Relaxed point defects in IrSi (Pnma)

Each is one defect in a periodic cell, named by the atoms that it adds and removes. Nearby atoms may have rearranged, and its site needn't be the most stable one. Unless it was free, the lattice is the bulk crystal's, which may come from another functional.

One Ir vacancy (Ir31Si32), relaxed in r2SCAN:
63
Lattice="5.5415 -6.5007 6.2722 -5.5415 -6.5007 6.2722 -5.5415 -6.5007 -6.2722" pbc="T T T"
Si -4.538 -8.982 -2.715
Si -4.341 -5.688 -2.603
Ir -2.787 -10.664 -1.8
Ir -8.326 -10.626 -1.829
Ir -2.727 -7.435 -1.839
Ir -2.727 -3.941 -1.839
Ir -5.523 -7.305 -1.359
Ir -5.554 -10.619 -1.237
Si -1.734 -5.688 -0.481
Si -7.31 -8.995 -0.356
Si -1.753 -9.018 -0.353
Si -1.753 -2.358 -0.353
Si -7.302 -12.189 -0.311
Si -1.672 -12.189 -0.224
Si -3.749 -7.31 0.362
Si -3.789 -10.575 0.463
Ir 0.007 -8.947 1.319
Ir -5.529 -8.811 1.291
Ir 0.005 -5.688 1.265
Ir 0.007 -2.429 1.319
Ir -5.511 -12.189 1.368
Ir -2.768 -5.688 1.807
Ir -8.334 -12.189 1.904
Ir -2.769 -8.915 1.863
Ir -2.652 -12.189 1.969
Si -1.034 -13.809 2.716
Si -1.034 -10.569 2.716
Si -6.482 -13.88 2.752
Si -6.482 -10.498 2.752
Si -1.013 -7.296 2.758
Si -1.013 -4.081 2.758
Si -4.512 -15.517 3.543
Si -4.512 -8.86 3.543
Si -4.524 -5.688 3.505
Si 1.001 -5.688 3.516
Si 1.003 -8.895 3.557
Si -4.545 -12.189 3.655
Ir -2.785 -7.251 4.443
Ir -2.756 -13.909 4.455
Ir -2.756 -10.468 4.455
Ir 2.754 -7.213 4.473
Ir 0.018 -10.572 4.913
Ir -5.518 -13.946 5.003
Ir -5.518 -10.432 5.003
Ir -0.013 -7.258 5.036
Ir -5.556 -17.15 5.069
Ir -5.556 -7.227 5.069
Si -1.79 -12.189 5.827
Si -1.769 -8.882 5.916
Si 1.792 -10.567 6.634
Si -3.756 -13.837 6.678
Si -3.756 -10.541 6.678
Si 1.753 -7.302 6.736
Si -3.842 -17.106 6.766
Si -3.842 -7.272 6.766
Ir 0 -12.189 7.536
Ir 0.013 -9.066 7.563
Ir -2.777 -12.189 8.111
Ir 2.773 -8.962 8.136
Ir -2.756 -15.444 8.155
Ir -2.756 -8.934 8.155
Si -1.045 -13.762 9.044
Si -1.045 -10.616 9.044
